Relaxed structures from a DFT study of one added water molecule (whole or as two hydroxyls) in amorphous In-Ga oxide (In:Ga = 2:1)

They can include metastable forms and reference structures, such as a clean host or a free molecule. Learned potentials proposed many of the starting structures, and made any amorphous part.

A periodic cell (Ga24H2In48O109), relaxed in r2SCAN:
183
Lattice="13.2524 0 0 0 13.2524 0 0 0 13.2524" pbc="T T T"
O 4.74 3.437 -0.001
O 13.152 0.907 0.073
Ga 4.263 7.272 0.158
O 6.579 11.014 0.174
O 10.501 2.225 0.496
Ga 12.275 2.709 0.538
O 11.982 4.625 0.603
Ga 0.562 5.227 0.556
In 4.083 0.153 0.739
O 1.715 3.815 0.669
Ga 10.19 5.034 0.667
O 4.821 8.99 0.725
O 11.773 11.384 0.658
O 9.372 9.601 0.859
O 1.123 10.056 0.874
O 3.259 11.56 1.023
O 7.329 6.855 1.181
O 8.399 12.811 1.248
Ga 12.436 12.957 1.252
O 2.731 1.559 1.397
O 4.399 5.967 1.421
In 3.521 3.714 1.71
In 9.215 7.725 1.775
In 9.927 11.358 1.827
O 7.6 2.613 1.921
In 0.643 8.233 1.86
In 9.336 1.298 2.046
Ga 1.723 11.323 2.048
O 0.847 6.194 2.065
In 6.592 11.539 2.214
O 12.853 2.391 2.272
Ga 5.897 6.573 2.324
O 5.374 0.029 2.372
O 9.642 5.496 2.381
O 2.802 8.261 2.49
O 0.545 12.7 2.548
O 11.054 13.248 2.483
O 11.287 7.797 2.597
H 3.016 7.332 2.696
In 1.399 1.503 3.042
O 4.981 3.276 3.093
O 8.252 10.797 3.206
O 5.53 8.027 3.393
Ga 4.116 9.297 3.405
In 6.277 1.665 3.465
O 2.208 3.386 3.538
In 8.233 4.345 3.479
H 8.443 9.312 3.545
O 0.238 9.424 3.607
O 5.222 10.761 3.608
O 2.624 10.907 3.561
O 10.032 2.732 3.679
O 6.442 5.491 3.731
O 8.556 8.308 3.718
O 10.923 10.79 3.701
Ga 11.87 2.853 3.765
Ga 11.701 9.143 3.825
O 8.609 0.427 4.021
In 11.004 6.18 4.013
O 12.304 4.599 4.106
In 1.16 5.039 4.131
In 4.034 12.462 4.256
In 12.103 12.551 4.303
Ga 4.872 4.574 4.429
O 3.421 5.738 4.376
O 2.616 0.775 4.572
O 12.638 1.387 4.702
O 7.475 2.902 4.783
O 5.727 0.238 4.875
In 6.891 7.988 4.935
In 9.005 11.687 4.9
O 9.331 5.454 5.029
O 0.808 6.896 4.997
Ga 8.979 1.893 5.082
O 3.499 8.901 5.203
In 1.562 10.2 5.224
O 11.292 7.997 5.284
O 0.128 11.656 5.697
In 2.806 2.491 5.879
O 4.63 3.535 5.898
In 2.746 7.031 5.883
O 10.697 12.365 5.933
O 1.004 3.689 6.081
O 3.202 11.533 6.132
O 8.982 9.944 6.236
O 6.956 6.45 6.341
O 6.378 9.373 6.337
O 9.735 1.781 6.717
Ga 8.711 5.89 6.664
Ga 10.229 8.73 6.678
O 8.083 12.362 6.707
In 6.161 0.192 6.825
In 12.897 1.642 6.752
In 13.08 7.576 6.761
In 4.462 9.959 6.787
O 1.393 8.974 6.95
O 4.194 1.131 7.228
Ga 7.5 10.601 7.31
Ga 9.872 0.022 7.382
O 1.568 1.362 7.499
O 12.045 3.298 7.535
Ga 0.13 4.665 7.539
O 1.476 6.075 7.507
O 4.05 6.679 7.483
O 12.011 6.003 7.558
O 9.307 7.412 7.562
O 11.81 9.173 7.586
O 5.704 11.569 7.626
In 12.469 11.607 7.571
In 2.779 12.873 7.663
O 6.935 1.78 7.811
Ga 5.817 6.441 7.798
In 5.172 2.971 7.907
O 11.793 0.321 7.951
O 9.192 4.816 8.084
O 3.223 3.817 8.303
O 6.157 4.749 8.392
In 10.278 2.982 8.454
O 1.171 11.591 8.57
Ga 2.883 5.676 8.674
O 3.915 9.699 8.781
In 1.755 9.562 9.008
O 11.046 11.102 9.039
O 9.166 0.074 9.081
O 7.478 10.167 9.095
In 10.605 6.119 9.165
O 6.151 7.577 9.186
In 1.847 2.602 9.284
O 0.623 4.278 9.377
Ga 11.505 9.402 9.52
O 3.587 12.62 9.629
In 7.644 4.569 9.74
O 2.32 7.657 9.697
In 8.071 8.271 9.691
In 5.412 11.081 9.671
In 7.466 1.158 9.751
O 8.736 2.83 9.839
O 10.232 8.122 9.897
O 5.555 2.414 10.076
O 13.198 9.085 10.153
O 0.898 1.078 10.349
O 10.997 4.092 10.321
O 3.874 5.74 10.262
In 4.379 7.862 10.336
O 8.518 6.3 10.485
In 10.505 12.463 10.469
O 12.187 6.403 10.608
In 1.643 12.389 10.633
O 6.303 12.79 10.555
In 4.491 0.826 10.938
Ga 12.788 4.546 10.891
O 10.96 1.179 10.965
O 3.027 2.675 11.042
In 4.585 4.085 11.225
In 1.006 7.415 11.294
O 4.883 9.846 11.329
O 12.709 12.254 11.277
Ga 12.679 0.968 11.443
O 1.774 10.476 11.414
O 6.634 4.479 11.632
In 9.79 2.736 11.745
O 10.98 9.733 11.676
O 7.846 8.883 11.829
O 9.081 11.761 11.814
O 8.028 1.526 12.005
O 13.016 2.929 11.998
O 0.823 5.485 12.022
In 11.21 7.644 11.954
O 5.654 7.302 12.119
O 2.845 0.205 12.186
Ga 9.239 10.027 12.329
In 7.603 6.239 12.419
In 12.953 10.379 12.395
O 2.807 7.874 12.471
In 7.386 12.796 12.55
In 1.856 2.101 12.688
Ga 6.158 9.333 12.652
O 5.641 0.831 12.831
O 8.855 4.295 12.924
In 3.151 9.977 12.904
O 13.019 8.163 12.957
In 6.756 2.805 13.174
O 9.849 6.774 13.2

A periodic cell (Ga24H2In48O109), relaxed in HSE06:
183
Lattice="13.2524 0 0 0 13.2524 0 0 0 13.2524" pbc="T T T"
O 13.144 0.905 0.084
Ga 4.266 7.276 0.154
O 6.562 11.048 0.18
O 10.49 2.214 0.489
Ga 12.259 2.705 0.536
Ga 0.556 5.221 0.547
O 1.751 3.843 0.604
O 11.976 4.616 0.618
In 4.082 0.154 0.74
Ga 10.188 5.043 0.655
O 4.836 8.994 0.696
O 11.758 11.409 0.671
O 9.357 9.616 0.869
O 1.105 10.076 0.909
O 3.248 11.567 1.02
O 7.322 6.852 1.167
O 8.422 12.813 1.235
Ga 12.432 12.971 1.279
O 2.729 1.566 1.378
O 4.406 5.99 1.434
In 3.525 3.719 1.684
In 9.203 7.73 1.76
In 0.713 8.238 1.844
In 9.928 11.363 1.841
O 7.595 2.599 1.905
In 9.334 1.296 2.044
O 0.835 6.208 2.044
Ga 1.727 11.345 2.062
In 6.585 11.554 2.217
O 12.854 2.389 2.268
Ga 5.903 6.575 2.336
O 5.382 0.035 2.36
O 9.622 5.479 2.368
O 11.051 -0.001 2.506
O 2.834 8.276 2.52
O 11.229 7.783 2.608
O 0.552 12.72 2.554
H 3.07 7.348 2.675
In 1.413 1.532 3.029
O 4.952 3.252 3.092
O 8.242 10.823 3.207
O 5.542 8.023 3.417
Ga 4.132 9.296 3.448
In 6.271 1.668 3.452
O 2.184 3.432 3.457
In 8.226 4.342 3.472
H 8.426 9.322 3.523
O 0.248 9.365 3.613
O 5.199 10.783 3.597
O 2.604 10.931 3.588
O 10.039 2.723 3.674
O 6.428 5.456 3.712
O 8.523 8.325 3.69
O 10.939 10.782 3.691
Ga 11.874 2.853 3.759
Ga 11.704 9.128 3.805
O 8.59 0.434 4.013
In 10.992 6.166 3.989
O 12.308 4.603 4.101
In 1.164 5.043 4.127
In 4.009 12.476 4.271
In 12.084 12.56 4.322
Ga 4.856 4.548 4.423
O 3.423 5.727 4.407
O 2.616 0.818 4.564
O 12.631 1.393 4.709
O 7.479 2.896 4.756
O 5.692 0.26 4.867
In 6.904 8.027 4.948
In 8.983 11.697 4.899
O 9.337 5.44 5.015
O 0.836 6.861 5.044
Ga 8.982 1.893 5.07
O 3.497 8.905 5.231
In 1.546 10.194 5.228
O 11.304 7.989 5.272
O 0.091 11.621 5.701
In 2.826 2.461 5.942
O 4.63 3.523 5.907
In 2.76 7.021 5.902
O 10.658 12.399 5.902
O 1.031 3.656 6.1
O 3.186 11.551 6.141
O 8.978 9.942 6.23
O 6.986 6.481 6.33
O 6.366 9.417 6.313
Ga 8.733 5.896 6.646
In 12.927 1.682 6.738
O 9.706 1.802 6.723
Ga 10.242 8.74 6.654
O 8.057 12.35 6.691
In 6.154 0.178 6.802
In 13.074 7.583 6.751
In 4.46 9.992 6.784
O 1.383 8.969 6.953
O 4.19 1.118 7.23
Ga 7.498 10.607 7.306
Ga 9.895 0.049 7.37
O 1.563 1.334 7.537
O 12.037 3.317 7.502
O 4.079 6.632 7.473
O 9.357 7.399 7.528
Ga 0.151 4.664 7.555
O 12.053 6.013 7.574
O 1.516 6.056 7.554
O 11.806 9.168 7.577
O 5.689 11.586 7.637
In 12.517 11.638 7.602
In 2.796 12.863 7.698
O 6.918 1.738 7.816
Ga 5.849 6.417 7.78
O 11.814 0.335 7.896
In 5.197 2.95 7.91
O 9.206 4.846 8.091
O 3.233 3.743 8.298
In 10.283 3.021 8.439
O 6.195 4.729 8.376
Ga 2.945 5.587 8.636
O 1.193 11.581 8.595
O 3.917 9.719 8.755
In 1.765 9.548 9.003
O 9.179 0.051 9.063
In 10.604 6.165 9.129
O 7.455 10.156 9.084
O 11.11 11.112 9.052
O 6.169 7.57 9.153
In 1.839 2.573 9.313
O 0.606 4.226 9.382
Ga 11.521 9.393 9.5
In 7.48 1.141 9.738
In 7.663 4.571 9.747
In 8.056 8.29 9.728
In 5.407 11.086 9.669
O 3.584 12.621 9.654
O 8.733 2.822 9.812
O 2.378 7.731 9.799
O 10.207 8.152 9.88
O 5.549 2.401 10.073
O 13.208 9.039 10.115
O 3.883 5.708 10.234
O 10.99 4.045 10.316
In 4.425 7.843 10.301
O 0.904 1.062 10.397
O 8.481 6.32 10.499
In 10.496 12.449 10.468
O 12.113 6.38 10.601
O 6.308 12.79 10.552
In 1.65 12.377 10.668
In 4.504 0.821 10.947
Ga 12.763 4.539 10.883
O 10.953 1.143 10.989
O 3.03 2.671 11.049
In 4.593 4.068 11.222
In 1.025 7.452 11.333
O 4.874 9.835 11.311
O 12.711 12.24 11.295
Ga 12.669 0.944 11.466
O 1.744 10.482 11.467
O 6.64 4.461 11.619
In 9.791 2.722 11.728
O 10.976 9.722 11.689
O 7.822 8.915 11.838
O 9.069 11.753 11.796
O 8.022 1.526 11.987
O 13.01 2.926 12.009
O 0.754 5.526 12.012
In 11.216 7.645 11.951
O 5.616 7.27 12.088
O 2.861 0.213 12.19
Ga 9.24 10.031 12.341
In 7.578 6.212 12.422
In 12.93 10.393 12.433
O 2.719 7.871 12.637
Ga 6.146 9.378 12.644
In 7.395 12.803 12.551
In 1.847 2.096 12.679
O 5.641 0.826 12.833
O 8.873 4.296 12.896
O 13.006 8.2 12.947
In 3.13 9.964 12.928
In 6.758 2.787 13.166
O 4.769 3.459 13.249
O 9.858 6.785 13.2

A periodic cell (Ga24H2In48O109), relaxed in r2SCAN:
183
Lattice="13.2524 0 0 0 13.2524 0 0 0 13.2524" pbc="T T T"
O 13.118 0.88 0.075
O 4.767 3.606 0.064
Ga 4.271 7.266 0.121
O 6.492 11.061 0.208
O 10.474 2.216 0.475
Ga 12.243 2.695 0.533
Ga 0.558 5.204 0.515
O 1.737 3.825 0.614
O 11.978 4.62 0.574
O 11.771 11.309 0.644
Ga 10.197 5.068 0.661
In 4.013 0.072 0.751
O 4.746 8.992 0.758
O 1.071 9.915 0.84
O 9.341 9.633 0.855
O 3.088 11.529 1.019
O 7.305 6.93 1.196
Ga 12.444 12.883 1.228
O 8.368 12.8 1.278
O 2.685 1.532 1.391
O 4.331 6.187 1.591
In 3.474 3.632 1.74
In 0.193 8.172 1.655
In 9.182 7.802 1.821
O 7.593 2.577 1.913
In 9.908 11.341 1.867
In 9.35 1.283 2.038
O 0.88 6.253 1.966
Ga 1.614 11.126 2.128
O 12.833 2.424 2.268
In 6.627 11.55 2.258
O 9.649 5.45 2.368
Ga 5.952 6.638 2.427
H 3.367 7.212 2.416
O 5.319 13.238 2.377
O 11.051 13.217 2.441
O 11.431 7.889 2.498
O 0.515 12.623 2.566
O 2.935 8.082 2.734
In 1.344 1.472 3.044
O 4.897 3.135 3.127
O 8.24 10.713 3.23
In 6.288 1.611 3.443
H 2.275 7.812 3.41
O 2.131 3.389 3.508
In 8.25 4.289 3.456
O 5.793 8.114 3.514
O 0.334 9.496 3.498
O 10.039 2.689 3.648
O 6.431 5.344 3.638
Ga 4.314 9.278 3.578
O 2.688 10.845 3.574
O 5.286 10.806 3.7
O 10.949 10.805 3.714
Ga 11.862 2.953 3.757
Ga 11.795 9.199 3.799
O 8.993 7.716 3.875
O 8.637 0.393 4.027
In 10.787 6.27 4.047
O 12.256 4.726 4.059
In 1.122 5.071 4.098
In 4.021 12.477 4.244
O 3.479 5.667 4.346
In 12.085 12.591 4.3
Ga 4.914 4.496 4.399
O 2.587 0.776 4.57
O 12.618 1.437 4.687
O 7.458 2.841 4.763
O 5.729 0.218 4.879
O 1.027 7.004 4.895
In 7.367 8.354 4.941
In 8.995 11.65 4.889
Ga 8.99 1.884 5.074
O 9.408 5.096 5.113
O 11.472 8.029 5.235
O 3.546 8.876 5.271
In 1.594 10.249 5.25
O 0.134 11.694 5.676
In 2.805 2.496 5.865
O 4.621 3.548 5.919
In 2.908 6.928 5.88
O 10.686 12.323 5.948
O 1.003 3.714 6.041
O 8.921 9.81 6.136
O 3.212 11.551 6.148
O 7.043 6.611 6.268
O 6.381 9.455 6.356
Ga 8.692 5.822 6.593
Ga 10.314 8.728 6.581
In 12.878 1.667 6.744
O 9.738 1.775 6.715
In 13.198 7.603 6.676
O 8.087 12.321 6.707
In 6.15 0.204 6.827
In 4.464 9.98 6.838
O 1.389 9.068 6.974
O 4.185 1.156 7.223
Ga 9.874 0.019 7.384
O 12.119 6.032 7.439
O 9.504 7.309 7.37
Ga 7.473 10.634 7.355
O 1.556 1.402 7.498
O 12.042 3.324 7.547
Ga 0.171 4.667 7.506
O 1.551 6.072 7.45
O 4.117 6.697 7.531
O 11.835 9.221 7.54
In 12.467 11.617 7.548
Ga 5.913 6.504 7.718
O 5.682 11.613 7.689
In 2.772 12.906 7.667
O 6.928 1.782 7.817
O 11.79 0.332 7.935
In 5.19 3.008 7.912
O 9.196 4.844 8.108
O 3.242 3.834 8.336
O 6.237 4.793 8.312
In 10.264 2.99 8.461
O 1.162 11.631 8.57
Ga 2.912 5.689 8.681
O 3.905 9.711 8.822
In 10.658 6.185 8.963
In 1.732 9.601 9.035
O 10.997 11.14 8.994
O 9.135 0.097 9.07
O 7.485 10.209 9.135
O 6.156 7.606 9.167
In 1.853 2.618 9.298
O 0.632 4.299 9.356
Ga 11.457 9.438 9.455
O 3.573 12.648 9.639
In 7.662 4.639 9.747
O 2.286 7.668 9.67
In 5.374 11.123 9.72
In 7.443 1.187 9.766
O 8.705 2.858 9.843
O 10.176 8.143 9.774
In 8.01 8.321 9.797
O 5.535 2.441 10.077
O 13.139 9.127 10.135
O 10.987 4.055 10.329
O 3.868 5.767 10.285
In 4.368 7.882 10.309
O 0.889 1.098 10.366
O 12.139 6.409 10.493
In 10.458 12.471 10.459
O 8.491 6.368 10.56
In 1.627 12.404 10.634
O 6.277 12.823 10.599
Ga 12.747 4.532 10.85
In 4.47 0.858 10.96
O 10.926 1.177 10.959
O 3.027 2.685 11.075
In 4.575 4.109 11.246
In 0.957 7.4 11.239
O 12.677 12.258 11.249
Ga 12.645 0.971 11.434
O 4.846 9.852 11.354
O 1.743 10.467 11.375
O 6.629 4.489 11.622
O 10.888 9.736 11.603
In 9.764 2.75 11.741
In 11.061 7.613 11.808
O 9.046 11.82 11.841
O 7.791 8.958 11.87
O 7.987 1.548 12.019
O 13.005 2.911 11.999
O 0.747 5.485 11.974
O 5.649 7.311 12.117
O 2.822 0.193 12.182
Ga 9.202 10.084 12.34
In 12.892 10.358 12.297
O 2.78 7.839 12.449
In 7.586 6.225 12.475
In 7.335 12.834 12.588
In 1.81 2.074 12.681
Ga 6.102 9.376 12.701
O 12.876 8.143 12.809
O 5.569 0.881 12.879
O 8.849 4.322 12.93
In 3.069 9.944 12.913
In 6.731 2.83 13.194
O 9.837 6.821 13.239

A periodic cell (Ga24H2In48O109), relaxed in HSE06:
183
Lattice="13.2524 0 0 0 13.2524 0 0 0 13.2524" pbc="T T T"
O 13.099 0.863 0.097
O 4.784 3.613 0.063
Ga 4.286 7.277 0.118
O 6.464 11.113 0.214
O 10.46 2.217 0.49
Ga 12.231 2.679 0.534
O 1.793 3.866 0.534
Ga 0.555 5.192 0.499
O 11.981 4.6 0.582
Ga 10.203 5.067 0.646
O 4.769 9.008 0.713
O 11.731 11.327 0.66
In 4.001 0.069 0.753
O 9.31 9.644 0.882
O 1.033 9.934 0.874
O 3.066 11.53 1.014
O 7.321 6.904 1.186
O 8.374 12.812 1.267
Ga 12.415 12.889 1.26
O 2.669 1.533 1.38
O 4.356 6.235 1.61
In 0.188 8.169 1.646
In 3.472 3.613 1.718
In 9.192 7.792 1.799
O 7.581 2.572 1.904
O 0.863 6.259 1.943
In 9.889 11.35 1.889
In 9.337 1.288 2.046
Ga 1.599 11.153 2.14
O 12.832 2.424 2.268
In 6.611 11.584 2.258
O 5.308 0.007 2.373
O 9.654 5.435 2.358
Ga 5.982 6.635 2.435
H 3.441 7.24 2.395
O 11.437 7.896 2.486
O 11.028 13.222 2.471
O 0.493 12.642 2.579
O 3.006 8.107 2.734
In 1.346 1.502 3.048
O 4.879 3.134 3.123
O 8.221 10.774 3.237
In 6.276 1.625 3.446
O 2.098 3.439 3.419
In 8.251 4.293 3.448
H 2.342 7.833 3.392
O 5.855 8.115 3.522
O 0.344 9.468 3.518
O 6.428 5.326 3.635
Ga 4.375 9.246 3.621
O 2.634 10.93 3.611
O 10.039 2.689 3.65
O 5.238 10.825 3.655
O 10.953 10.81 3.714
Ga 11.859 2.959 3.75
O 8.998 7.717 3.849
Ga 11.802 9.21 3.78
O 8.603 0.422 4.03
In 10.788 6.272 4.024
O 12.26 4.731 4.059
In 1.122 5.084 4.072
In 3.989 12.496 4.251
In 12.066 12.606 4.32
Ga 4.901 4.482 4.399
O 3.486 5.666 4.375
O 2.586 0.831 4.572
O 12.608 1.45 4.693
O 7.457 2.855 4.744
O 5.693 0.235 4.872
O 1.042 6.972 4.923
In 8.968 11.688 4.894
In 7.407 8.352 4.958
Ga 8.985 1.903 5.075
O 9.412 5.101 5.094
O 11.48 8.035 5.207
O 3.558 8.874 5.281
In 1.578 10.272 5.258
O 0.097 11.684 5.694
In 2.828 2.469 5.948
O 4.631 3.529 5.925
In 2.912 6.925 5.893
O 10.646 12.371 5.927
O 1.028 3.674 6.063
O 8.915 9.816 6.114
O 3.202 11.564 6.163
O 7.074 6.619 6.279
O 6.376 9.488 6.31
Ga 10.328 8.76 6.536
Ga 8.713 5.815 6.579
In 13.196 7.627 6.64
In 12.908 1.722 6.729
O 9.705 1.814 6.732
O 8.057 12.316 6.7
In 6.137 0.187 6.809
In 4.466 9.999 6.828
O 1.389 9.066 6.963
O 4.181 1.137 7.236
O 9.55 7.311 7.289
Ga 7.458 10.636 7.343
Ga 9.894 0.065 7.379
O 12.174 6.053 7.418
O 1.549 1.367 7.537
O 12.033 3.36 7.513
Ga 0.2 4.671 7.513
O 1.592 6.053 7.487
O 4.147 6.635 7.51
O 11.828 9.221 7.521
In 12.511 11.674 7.586
Ga 5.939 6.474 7.715
O 5.668 11.618 7.689
In 2.786 12.89 7.705
O 6.911 1.742 7.816
O 11.806 0.372 7.891
In 5.218 2.989 7.917
O 9.233 4.894 8.133
O 3.246 3.752 8.318
O 6.276 4.772 8.32
In 10.283 3.032 8.472
Ga 2.974 5.596 8.639
O 1.18 11.614 8.596
O 3.906 9.724 8.79
In 10.678 6.287 8.864
In 1.742 9.583 9.027
O 11.069 11.155 9.015
O 9.148 0.082 9.061
O 6.163 7.604 9.139
O 7.459 10.197 9.116
In 1.839 2.582 9.325
O 0.619 4.249 9.357
Ga 11.476 9.431 9.428
O 10.143 8.184 9.74
In 5.366 11.123 9.711
O 3.569 12.637 9.665
In 7.45 1.178 9.753
O 8.7 2.853 9.82
In 7.691 4.646 9.767
O 2.342 7.726 9.754
In 7.981 8.341 9.839
O 5.528 2.42 10.073
O 13.144 9.054 10.092
O 3.869 5.724 10.256
In 4.404 7.854 10.285
O 0.886 1.065 10.397
O 11.012 3.894 10.376
O 12.019 6.337 10.461
In 10.432 12.444 10.465
O 8.436 6.398 10.591
O 6.28 12.821 10.59
In 1.633 12.378 10.673
Ga 12.723 4.504 10.842
In 4.477 0.847 10.967
O 10.914 1.094 11.047
O 3.032 2.669 11.073
In 4.581 4.087 11.247
In 0.999 7.436 11.282
O 4.844 9.836 11.323
O 12.703 12.222 11.275
O 1.716 10.447 11.413
Ga 12.644 0.927 11.468
O 6.632 4.455 11.615
O 10.88 9.71 11.62
In 9.762 2.714 11.744
In 11.07 7.598 11.784
O 9.024 11.793 11.829
O 7.761 8.994 11.886
O 7.973 1.545 12.005
O 13.035 2.888 12.024
O 0.658 5.531 11.957
O 5.61 7.252 12.081
O 2.828 0.198 12.189
In 12.863 10.364 12.34
Ga 9.206 10.075 12.365
In 7.551 6.186 12.483
O 2.72 7.83 12.579
In 7.34 12.84 12.582
In 1.804 2.073 12.673
Ga 6.091 9.447 12.687
O 12.87 8.165 12.794
O 5.56 0.87 12.879
O 8.864 4.326 12.907
In 3.037 9.926 12.942
In 6.722 2.805 13.192
O 9.872 6.827 13.239
